Relaxed surfaces of HgMn6O13 (P-1)

Miller indices refer to the conventional cell with roughly a = 10.3 Å, b = 10.3 Å, c = 6.1 Å, alpha = 84.2°, beta = 67.5°, gamma = 119.8°. A slab's termination, or an adsorbate's site, needn't be the most stable one. Unless it was free, the lattice is the bulk crystal's, which may come from another functional.

A (001) slab (4 Hg, 24 Mn and 52 O atoms, net moment 72 μB), relaxed in r2SCAN+U:
80
Lattice="10.308 0 0 5.1341 8.9682 0 0 0 24.4038" pbc="T T F"
Hg 5.742 6.018 7.767
O 7.669 5.401 8.448
O 5.287 7.974 8.387
O 4.353 4.579 8.457
O 8.548 0.747 8.618
O 3.773 2.031 8.647
O 6.564 2.766 8.581
O 10.174 6.184 8.641
O 12.909 6.886 8.587
O 8.157 8.275 8.585
O 10.912 8.961 8.61
O 1.027 1.441 8.663
O 9.381 3.418 8.664
O 12.088 4.117 8.68
Mn 6.971 1.136 9.53
Mn 4.969 3.204 9.536
Mn 7.768 3.907 9.529
Mn 8.546 6.649 9.543
Mn 14.096 8.061 9.519
Mn 6.558 8.744 9.532
Mn 4.188 0.437 9.581
Mn 9.757 1.842 9.615
Mn 2.212 2.527 9.63
Mn 10.545 4.595 9.622
Mn 13.318 5.29 9.568
Mn 11.322 7.35 9.569
O 7.014 7.196 10.441
O 10.154 0.192 10.519
O 2.614 0.895 10.532
O 5.393 1.6 10.525
O 8.124 2.292 10.541
O 3.436 3.689 10.547
O 8.909 5.059 10.532
O 11.729 5.763 10.536
O 4.098 6.498 10.466
O 9.735 7.803 10.507
O 12.509 8.526 10.488
O 10.931 2.983 10.587
O 6.217 4.191 10.594
Hg 5.73 6.285 11.957
Hg 6.587 3.019 12.458
O 6.094 5.099 13.813
O 11.688 6.303 13.82
O 7.334 0.125 13.888
O 10.114 0.761 13.923
O 2.577 1.485 13.903
O 8.216 2.786 13.937
O 10.891 3.524 13.871
O 3.404 4.231 13.877
O 8.874 5.598 13.86
O 4.188 6.999 13.865
O 6.918 7.69 13.887
O 9.694 8.395 13.877
O 5.3 2.092 13.972
Mn 11.299 1.94 14.842
Mn 9.301 3.996 14.836
Mn 12.074 4.694 14.787
Mn 10.097 6.762 14.776
Mn 12.864 7.446 14.79
Mn 8.122 8.853 14.83
Mn 5.755 0.544 14.879
Mn 8.528 1.223 14.888
Mn 3.77 2.642 14.866
Mn 4.544 5.384 14.879
Mn 7.345 6.079 14.875
Mn 5.344 8.15 14.883
O 10.527 5.17 15.726
O 13.237 5.871 15.742
O 11.282 7.844 15.744
O 1.398 0.331 15.801
O 4.156 1.015 15.824
O 9.712 2.404 15.821
O 2.136 3.107 15.768
O 5.747 6.524 15.828
O 8.538 7.255 15.762
O 14.07 8.539 15.788
O 7.949 4.697 15.943
O 7.028 1.304 16.026
O 4.645 3.892 15.961
Hg 6.559 3.245 16.64

A (001) slab with H added as an adsorbate (1 H, 4 Hg, 24 Mn and 52 O atoms, net moment 73 μB), relaxed in r2SCAN+U with the first 26 atoms held:
81
Lattice="10.308 0 0 5.1341 8.9682 0 0 0 24.4038" pbc="T T F"
Hg 5.815 6.014 6.507
O 5.344 7.962 7.12
O 4.419 4.568 7.195
O 7.729 5.384 7.194
O 6.627 2.752 7.324
O 12.968 6.874 7.322
O 8.216 8.257 7.326
O 10.973 8.948 7.35
O 8.608 0.737 7.359
O 1.087 1.43 7.4
O 3.834 2.019 7.383
O 9.442 3.406 7.411
O 12.146 4.106 7.419
O 10.23 6.168 7.386
Mn 4.248 0.423 8.317
Mn 7.031 1.124 8.271
Mn 5.028 3.191 8.27
Mn 7.832 3.891 8.279
Mn 3.073 5.275 8.303
Mn 8.603 6.636 8.291
Mn 11.383 7.336 8.307
Mn 14.155 8.049 8.251
Mn 6.616 8.731 8.268
Mn 9.816 1.829 8.36
Mn 2.271 2.513 8.367
Mn 10.606 4.583 8.368
O 4.168 6.487 9.193
O 7.069 7.191 9.186
O 9.798 7.79 9.247
O 12.568 8.509 9.226
O 10.213 0.18 9.255
O 2.677 0.883 9.267
O 5.452 1.586 9.26
O 8.189 2.274 9.288
O 10.995 2.97 9.329
O 3.494 3.68 9.282
O 6.276 4.171 9.34
O 8.971 5.044 9.283
O 11.795 5.752 9.276
Hg 5.778 6.251 10.685
Hg 6.646 3.007 11.223
O 6.127 5.083 12.508
O 5.276 1.97 12.605
O 8.349 2.704 12.593
O 8.947 5.561 12.633
O 7.367 0.045 12.691
O 10.19 0.703 12.725
O 2.608 1.407 12.711
O 10.973 3.471 12.676
O 3.433 4.183 12.658
O 11.728 6.268 12.664
O 4.211 6.972 12.656
O 6.965 7.655 12.692
O 9.747 8.302 12.712
Mn 5.801 0.587 13.63
Mn 8.552 1.202 13.646
Mn 11.351 1.886 13.646
Mn 3.832 2.6 13.632
Mn 9.312 3.919 13.602
Mn 12.119 4.635 13.599
Mn 7.367 5.992 13.641
Mn 10.099 6.663 13.577
Mn 12.974 7.386 13.579
Mn 8.176 8.79 13.64
Mn 4.611 5.294 13.651
Mn 5.406 8.108 13.683
O 10.545 5.102 14.538
O 13.317 5.815 14.55
O 1.45 0.269 14.619
O 4.227 0.985 14.603
O 9.735 2.356 14.592
O 2.218 3.058 14.572
O 4.857 3.782 14.619
O 7.865 4.511 14.583
O 5.8 6.447 14.597
O 8.573 7.153 14.572
O 11.335 7.817 14.649
O 14.105 8.503 14.588
O 7.022 1.483 14.655
H 11.38 7.748 15.613
Hg 6.606 3.265 16.099

A (001) slab with H added as an adsorbate (1 H, 4 Hg, 24 Mn and 52 O atoms, net moment 73 μB), relaxed in r2SCAN+U with the first 26 atoms held:
81
Lattice="10.308 0 0 5.1341 8.9682 0 0 0 24.4038" pbc="T T F"
Hg 5.815 6.014 6.507
O 5.344 7.962 7.12
O 4.419 4.568 7.195
O 7.729 5.384 7.194
O 6.627 2.752 7.324
O 12.968 6.874 7.322
O 8.216 8.257 7.326
O 10.973 8.948 7.35
O 8.608 0.737 7.359
O 1.087 1.43 7.4
O 3.834 2.019 7.383
O 9.442 3.406 7.411
O 12.146 4.106 7.419
O 10.23 6.168 7.386
Mn 4.248 0.423 8.317
Mn 7.031 1.124 8.271
Mn 5.028 3.191 8.27
Mn 7.832 3.891 8.279
Mn 3.073 5.275 8.303
Mn 8.603 6.636 8.291
Mn 11.383 7.336 8.307
Mn 14.155 8.049 8.251
Mn 6.616 8.731 8.268
Mn 9.816 1.829 8.36
Mn 2.271 2.513 8.367
Mn 10.606 4.583 8.368
O 4.17 6.487 9.191
O 7.065 7.19 9.187
O 9.797 7.79 9.248
O 12.568 8.509 9.225
O 10.214 0.18 9.256
O 2.676 0.882 9.268
O 5.452 1.588 9.261
O 8.189 2.275 9.286
O 10.995 2.97 9.329
O 3.494 3.678 9.282
O 6.268 4.185 9.331
O 8.971 5.044 9.28
O 11.794 5.752 9.276
Hg 5.777 6.295 10.704
Hg 6.623 3.11 11.21
O 8.682 5.574 12.532
O 10.861 3.656 12.628
O 6.014 5.204 12.588
O 11.711 6.489 12.616
O 4.147 7.141 12.644
O 6.89 7.83 12.641
O 7.302 0.268 12.719
O 10.083 0.898 12.703
O 2.56 1.635 12.684
O 8.163 2.875 12.727
O 3.366 4.369 12.661
O 9.721 8.597 12.695
O 5.295 2.256 12.784
Mn 10.032 6.876 13.464
Mn 2.971 0.017 13.605
Mn 11.269 2.081 13.609
Mn 9.241 4.125 13.583
Mn 12.028 4.842 13.551
Mn 7.3 6.19 13.615
Mn 12.896 7.587 13.576
Mn 5.736 0.752 13.697
Mn 8.516 1.363 13.702
Mn 3.722 2.79 13.657
Mn 4.501 5.519 13.666
Mn 5.337 8.288 13.655
O 2.097 3.251 14.543
O 10.466 5.283 14.453
O 13.202 6.017 14.541
O 8.473 7.37 14.494
O 1.38 0.462 14.57
O 4.127 1.172 14.631
O 9.698 2.535 14.601
O 5.71 6.66 14.598
O 14.078 8.674 14.598
O 7.922 4.838 14.719
O 11.368 8.067 14.713
O 4.584 4.043 14.77
O 7.026 1.5 14.856
Hg 6.504 3.448 15.448
H 11.62 8.228 15.631

A (001) slab with H added as an adsorbate (1 H, 4 Hg, 24 Mn and 52 O atoms, net moment 73 μB), relaxed in r2SCAN+U with the first 26 atoms held:
81
Lattice="10.308 0 0 5.1341 8.9682 0 0 0 24.4038" pbc="T T F"
Hg 5.815 6.014 6.507
O 5.344 7.962 7.12
O 4.419 4.568 7.195
O 7.729 5.384 7.194
O 6.627 2.752 7.324
O 12.968 6.874 7.322
O 8.216 8.257 7.326
O 10.973 8.948 7.35
O 8.608 0.737 7.359
O 1.087 1.43 7.4
O 3.834 2.019 7.383
O 9.442 3.406 7.411
O 12.146 4.106 7.419
O 10.23 6.168 7.386
Mn 4.248 0.423 8.317
Mn 7.031 1.124 8.271
Mn 5.028 3.191 8.27
Mn 7.832 3.891 8.279
Mn 3.073 5.275 8.303
Mn 8.603 6.636 8.291
Mn 11.383 7.336 8.307
Mn 14.155 8.049 8.251
Mn 6.616 8.731 8.268
Mn 9.816 1.829 8.36
Mn 2.271 2.513 8.367
Mn 10.606 4.583 8.368
O 4.165 6.486 9.193
O 7.07 7.19 9.19
O 9.799 7.791 9.247
O 12.569 8.51 9.226
O 10.213 0.18 9.255
O 2.677 0.883 9.268
O 5.452 1.585 9.261
O 8.187 2.274 9.289
O 10.995 2.97 9.33
O 3.494 3.679 9.283
O 6.275 4.167 9.341
O 8.971 5.045 9.282
O 11.795 5.752 9.277
Hg 5.757 6.234 10.683
Hg 6.588 2.962 11.217
O 6.117 5.042 12.529
O 5.242 1.92 12.583
O 8.281 2.707 12.635
O 10.914 3.433 12.645
O 3.41 4.147 12.635
O 8.884 5.493 12.646
O 11.699 6.208 12.624
O 7.356 0.025 12.653
O 10.143 0.668 12.704
O 2.573 1.358 12.675
O 4.194 6.924 12.653
O 6.931 7.589 12.668
O 9.685 8.261 12.658
Mn 5.778 0.477 13.608
Mn 8.511 1.168 13.65
Mn 11.324 1.832 13.624
Mn 3.817 2.545 13.591
Mn 9.34 3.874 13.568
Mn 12.105 4.596 13.583
Mn 4.576 5.266 13.64
Mn 7.329 6.006 13.607
Mn 10.113 6.666 13.569
Mn 12.879 7.36 13.584
Mn 8.143 8.758 13.619
Mn 5.336 8.069 13.667
O 2.19 3.008 14.535
O 10.524 5.055 14.523
O 13.273 5.759 14.53
O 11.296 7.778 14.526
O 1.415 0.237 14.592
O 4.186 0.932 14.572
O 6.98 1.413 14.647
O 9.727 2.321 14.581
O 4.826 3.729 14.599
O 5.768 6.426 14.592
O 8.532 7.123 14.559
O 14.067 8.476 14.575
O 7.856 4.488 14.746
H 8.303 4.895 15.507
Hg 6.279 2.936 16.19

A (001) slab with H added as an adsorbate (1 H, 4 Hg, 24 Mn and 52 O atoms, net moment 73 μB), relaxed in r2SCAN+U with the first 26 atoms held:
81
Lattice="10.308 0 0 5.1341 8.9682 0 0 0 24.4038" pbc="T T F"
Hg 5.815 6.014 6.507
O 5.344 7.962 7.12
O 4.419 4.568 7.195
O 7.729 5.384 7.194
O 6.627 2.752 7.324
O 12.968 6.874 7.322
O 8.216 8.257 7.326
O 10.973 8.948 7.35
O 8.608 0.737 7.359
O 1.087 1.43 7.4
O 3.834 2.019 7.383
O 9.442 3.406 7.411
O 12.146 4.106 7.419
O 10.23 6.168 7.386
Mn 4.248 0.423 8.317
Mn 7.031 1.124 8.271
Mn 5.028 3.191 8.27
Mn 7.832 3.891 8.279
Mn 3.073 5.275 8.303
Mn 8.603 6.636 8.291
Mn 11.383 7.336 8.307
Mn 14.155 8.049 8.251
Mn 6.616 8.731 8.268
Mn 9.816 1.829 8.36
Mn 2.271 2.513 8.367
Mn 10.606 4.583 8.368
O 4.168 6.485 9.186
O 7.07 7.19 9.187
O 9.798 7.791 9.247
O 12.568 8.509 9.226
O 10.214 0.181 9.254
O 2.678 0.883 9.268
O 5.452 1.584 9.265
O 8.188 2.274 9.289
O 10.996 2.97 9.33
O 3.495 3.677 9.284
O 6.272 4.167 9.343
O 8.971 5.046 9.281
O 11.795 5.752 9.276
Hg 5.788 6.253 10.683
Hg 6.478 2.976 11.217
O 5.883 5.004 12.519
O 6.693 7.788 12.521
O 2.406 1.44 12.628
O 10.689 3.459 12.638
O 3.197 4.167 12.599
O 11.496 6.231 12.566
O 3.985 6.95 12.567
O 9.523 8.313 12.613
O 7.158 0.087 12.651
O 9.902 0.747 12.664
O 5.139 2.028 12.709
O 8.717 5.431 12.687
O 7.971 2.778 12.865
Mn 11.911 4.634 13.53
Mn 9.908 6.687 13.531
Mn 12.679 7.392 13.519
Mn 7.929 8.779 13.535
Mn 5.57 0.475 13.628
Mn 11.131 1.862 13.588
Mn 3.588 2.572 13.588
Mn 4.348 5.348 13.568
Mn 7.132 5.975 13.605
Mn 5.164 8.104 13.566
Mn 8.35 1.158 13.695
Mn 9.195 3.893 13.673
O 1.223 0.259 14.525
O 1.977 3.038 14.507
O 10.389 5.109 14.527
O 13.057 5.818 14.468
O 5.524 6.488 14.519
O 8.348 7.195 14.49
O 11.098 7.779 14.487
O 13.891 8.462 14.527
O 3.975 0.957 14.556
O 9.596 2.287 14.626
O 4.441 3.869 14.695
O 6.85 1.212 14.826
O 7.943 4.479 15.062
Hg 6.226 3.11 15.408
H 8.435 4.887 15.787

A (001) slab with H added as an adsorbate (1 H, 4 Hg, 24 Mn and 52 O atoms, net moment 71 μB), relaxed in r2SCAN+U with the first 26 atoms held:
81
Lattice="10.308 0 0 5.1341 8.9682 0 0 0 24.4038" pbc="T T F"
Hg 5.815 6.014 6.507
O 5.344 7.962 7.12
O 4.419 4.568 7.195
O 7.729 5.384 7.194
O 6.627 2.752 7.324
O 12.968 6.874 7.322
O 8.216 8.257 7.326
O 10.973 8.948 7.35
O 8.608 0.737 7.359
O 1.087 1.43 7.4
O 3.834 2.019 7.383
O 9.442 3.406 7.411
O 12.146 4.106 7.419
O 10.23 6.168 7.386
Mn 4.248 0.423 8.317
Mn 7.031 1.124 8.271
Mn 5.028 3.191 8.27
Mn 7.832 3.891 8.279
Mn 3.073 5.275 8.303
Mn 8.603 6.636 8.291
Mn 11.383 7.336 8.307
Mn 14.155 8.049 8.251
Mn 6.616 8.731 8.268
Mn 9.816 1.829 8.36
Mn 2.271 2.513 8.367
Mn 10.606 4.583 8.368
O 4.17 6.486 9.187
O 7.067 7.189 9.186
O 9.798 7.791 9.247
O 12.568 8.51 9.226
O 10.214 0.18 9.256
O 2.677 0.883 9.268
O 5.453 1.587 9.265
O 8.188 2.274 9.285
O 10.995 2.97 9.329
O 3.494 3.678 9.283
O 6.268 4.172 9.336
O 8.971 5.045 9.281
O 11.795 5.752 9.276
Hg 5.77 6.266 10.692
Hg 6.541 2.994 11.212
O 5.986 5.059 12.517
O 5.135 1.963 12.606
O 8.177 2.687 12.625
O 3.272 4.162 12.634
O 8.788 5.54 12.631
O 11.568 6.249 12.647
O 4.06 6.95 12.645
O 7.216 0.031 12.68
O 10.021 0.682 12.73
O 2.453 1.39 12.702
O 10.799 3.449 12.673
O 6.81 7.626 12.688
O 9.596 8.29 12.705
Mn 5.65 0.575 13.627
Mn 11.194 1.866 13.641
Mn 3.681 2.582 13.618
Mn 9.157 3.902 13.617
Mn 11.965 4.615 13.579
Mn 4.456 5.271 13.634
Mn 9.943 6.646 13.567
Mn 12.818 7.364 13.56
Mn 8.022 8.772 13.632
Mn 8.39 1.179 13.664
Mn 7.213 5.966 13.656
Mn 5.245 8.084 13.682
O 10.393 5.086 14.529
O 13.159 5.79 14.529
O 1.296 0.248 14.611
O 4.071 0.97 14.595
O 9.581 2.335 14.601
O 2.062 3.041 14.556
O 4.685 3.768 14.604
O 7.728 4.51 14.606
O 5.639 6.423 14.597
O 8.422 7.14 14.567
O 11.182 7.793 14.634
O 13.946 8.473 14.587
O 6.866 1.428 14.676
H 11.24 7.755 15.597
Hg 6.442 3.257 16.135

A (001) slab with H added as an adsorbate (1 H, 4 Hg, 24 Mn and 52 O atoms, net moment 73 μB), relaxed in r2SCAN+U with the first 26 atoms held:
81
Lattice="10.308 0 0 5.1341 8.9682 0 0 0 24.4038" pbc="T T F"
Hg 5.815 6.014 6.507
O 5.344 7.962 7.12
O 4.419 4.568 7.195
O 7.729 5.384 7.194
O 6.627 2.752 7.324
O 12.968 6.874 7.322
O 8.216 8.257 7.326
O 10.973 8.948 7.35
O 8.608 0.737 7.359
O 1.087 1.43 7.4
O 3.834 2.019 7.383
O 9.442 3.406 7.411
O 12.146 4.106 7.419
O 10.23 6.168 7.386
Mn 4.248 0.423 8.317
Mn 7.031 1.124 8.271
Mn 5.028 3.191 8.27
Mn 7.832 3.891 8.279
Mn 3.073 5.275 8.303
Mn 8.603 6.636 8.291
Mn 11.383 7.336 8.307
Mn 14.155 8.049 8.251
Mn 6.616 8.731 8.268
Mn 9.816 1.829 8.36
Mn 2.271 2.513 8.367
Mn 10.606 4.583 8.368
O 4.167 6.487 9.19
O 7.069 7.191 9.188
O 9.798 7.791 9.248
O 12.568 8.51 9.226
O 10.213 0.181 9.255
O 2.677 0.883 9.268
O 5.452 1.585 9.263
O 8.188 2.274 9.287
O 10.995 2.97 9.329
O 3.495 3.679 9.283
O 6.272 4.167 9.34
O 8.971 5.045 9.281
O 11.795 5.752 9.276
Hg 5.768 6.241 10.687
Hg 6.552 2.964 11.214
O 6.048 5.025 12.508
O 5.233 1.922 12.64
O 8.218 2.651 12.64
O 3.355 4.114 12.644
O 8.849 5.484 12.642
O 11.643 6.191 12.626
O 4.131 6.912 12.648
O 7.292 0.014 12.66
O 10.078 0.652 12.696
O 2.526 1.354 12.685
O 10.872 3.408 12.665
O 6.862 7.591 12.668
O 9.649 8.261 12.653
Mn 5.682 0.428 13.59
Mn 8.516 1.133 13.609
Mn 11.276 1.834 13.627
Mn 3.765 2.528 13.621
Mn 9.233 3.875 13.614
Mn 12.039 4.574 13.582
Mn 4.513 5.25 13.623
Mn 7.294 5.938 13.632
Mn 10.054 6.636 13.586
Mn 12.825 7.337 13.573
Mn 8.068 8.73 13.616
Mn 5.299 8.031 13.67
O 10.472 5.047 14.525
O 13.217 5.751 14.525
O 8.484 7.115 14.546
O 11.244 7.773 14.537
O 1.361 0.209 14.591
O 4.13 0.893 14.577
O 9.667 2.279 14.585
O 2.132 2.99 14.553
O 4.763 3.734 14.615
O 7.787 4.473 14.611
O 5.703 6.4 14.59
O 14.007 8.465 14.577
O 6.94 1.379 14.79
H 7.091 0.761 15.524
Hg 6.416 3.545 16.187

A (001) slab with H added as an adsorbate (1 H, 4 Hg, 24 Mn and 52 O atoms, net moment 73 μB), relaxed in r2SCAN+U with the first 26 atoms held:
81
Lattice="10.308 0 0 5.1341 8.9682 0 0 0 24.4038" pbc="T T F"
Hg 5.815 6.014 6.507
O 5.344 7.962 7.12
O 4.419 4.568 7.195
O 7.729 5.384 7.194
O 6.627 2.752 7.324
O 12.968 6.874 7.322
O 8.216 8.257 7.326
O 10.973 8.948 7.35
O 8.608 0.737 7.359
O 1.087 1.43 7.4
O 3.834 2.019 7.383
O 9.442 3.406 7.411
O 12.146 4.106 7.419
O 10.23 6.168 7.386
Mn 4.248 0.423 8.317
Mn 7.031 1.124 8.271
Mn 5.028 3.191 8.27
Mn 7.832 3.891 8.279
Mn 3.073 5.275 8.303
Mn 8.603 6.636 8.291
Mn 11.383 7.336 8.307
Mn 14.155 8.049 8.251
Mn 6.616 8.731 8.268
Mn 9.816 1.829 8.36
Mn 2.271 2.513 8.367
Mn 10.606 4.583 8.368
O 4.167 6.486 9.19
O 7.071 7.191 9.19
O 9.798 7.791 9.247
O 12.569 8.51 9.226
O 10.214 0.18 9.255
O 2.677 0.883 9.268
O 5.451 1.585 9.265
O 8.187 2.273 9.284
O 10.995 2.97 9.329
O 3.494 3.678 9.284
O 6.267 4.17 9.338
O 8.97 5.045 9.281
O 11.795 5.752 9.276
Hg 5.787 6.24 10.682
Hg 6.507 2.957 11.215
O 5.967 5.012 12.529
O 7.214 0 12.648
O 5.13 1.949 12.628
O 8.189 2.658 12.582
O 10.808 3.409 12.646
O 3.294 4.117 12.639
O 8.761 5.49 12.634
O 11.572 6.193 12.62
O 4.059 6.889 12.636
O 10.028 0.649 12.689
O 2.457 1.359 12.667
O 6.795 7.579 12.668
O 9.562 8.254 12.661
Mn 5.647 0.468 13.627
Mn 8.39 1.143 13.621
Mn 11.177 1.827 13.621
Mn 3.65 2.485 13.569
Mn 9.163 3.88 13.581
Mn 11.961 4.575 13.56
Mn 4.434 5.304 13.591
Mn 7.22 5.931 13.648
Mn 9.982 6.648 13.575
Mn 12.742 7.35 13.584
Mn 8.008 8.714 13.612
Mn 5.226 8.053 13.66
O 2.065 2.992 14.543
O 10.405 5.041 14.507
O 13.157 5.742 14.525
O 11.173 7.765 14.531
O 1.28 0.213 14.584
O 4.038 0.91 14.571
O 6.875 1.403 14.639
O 9.585 2.293 14.572
O 7.724 4.455 14.602
O 5.612 6.404 14.585
O 8.41 7.114 14.553
O 13.938 8.458 14.558
O 4.669 3.727 14.744
H 4.081 3.891 15.499
Hg 6.81 3.071 16.187

A (001) slab (4 Hg, 24 Mn and 52 O atoms, net moment 72 μB), relaxed in r2SCAN+U with the first 26 atoms held:
80
Lattice="10.308 0 0 5.1341 8.9682 0 0 0 24.4038" pbc="T T F"
Hg 5.815 6.014 6.507
O 5.344 7.962 7.12
O 4.419 4.568 7.195
O 7.729 5.384 7.194
O 6.627 2.752 7.324
O 12.968 6.874 7.322
O 8.216 8.257 7.326
O 10.973 8.948 7.35
O 8.608 0.737 7.359
O 1.087 1.43 7.4
O 3.834 2.019 7.383
O 9.442 3.406 7.411
O 12.146 4.106 7.419
O 10.23 6.168 7.386
Mn 4.248 0.423 8.317
Mn 7.031 1.124 8.271
Mn 5.028 3.191 8.27
Mn 7.832 3.891 8.279
Mn 3.073 5.275 8.303
Mn 8.603 6.636 8.291
Mn 11.383 7.336 8.307
Mn 14.155 8.049 8.251
Mn 6.616 8.731 8.268
Mn 9.816 1.829 8.36
Mn 2.271 2.513 8.367
Mn 10.606 4.583 8.368
O 4.169 6.486 9.189
O 7.068 7.19 9.188
O 9.798 7.791 9.247
O 12.569 8.509 9.225
O 10.214 0.18 9.255
O 2.677 0.883 9.268
O 5.451 1.586 9.263
O 8.187 2.275 9.286
O 10.995 2.97 9.329
O 3.495 3.678 9.283
O 6.268 4.178 9.335
O 8.971 5.044 9.281
O 11.795 5.752 9.276
Hg 5.765 6.269 10.699
Hg 6.524 3.017 11.206
O 10.798 3.535 12.628
O 3.315 4.242 12.622
O 6.019 5.109 12.57
O 8.791 5.608 12.623
O 11.599 6.317 12.575
O 4.099 7.012 12.618
O 6.835 7.7 12.643
O 9.61 8.403 12.637
O 7.247 0.138 12.65
O 10.025 0.777 12.68
O 2.488 1.495 12.657
O 5.219 2.096 12.716
O 8.117 2.8 12.718
Mn 11.989 4.703 13.535
Mn 10.016 6.774 13.538
Mn 12.779 7.458 13.545
Mn 5.67 0.555 13.637
Mn 11.211 1.95 13.597
Mn 3.683 2.651 13.612
Mn 9.213 4.012 13.603
Mn 4.455 5.395 13.624
Mn 7.259 6.095 13.638
Mn 5.255 8.162 13.634
Mn 8.038 8.863 13.589
Mn 8.44 1.238 13.656
O 2.057 3.118 14.517
O 10.448 5.181 14.486
O 13.152 5.88 14.492
O 8.453 7.269 14.523
O 11.2 7.857 14.505
O 13.987 8.548 14.547
O 1.314 0.339 14.555
O 4.071 1.03 14.578
O 9.628 2.412 14.583
O 5.658 6.534 14.581
O 4.559 3.903 14.707
O 7.868 4.718 14.713
O 6.942 1.324 14.786
Hg 6.471 3.272 15.4
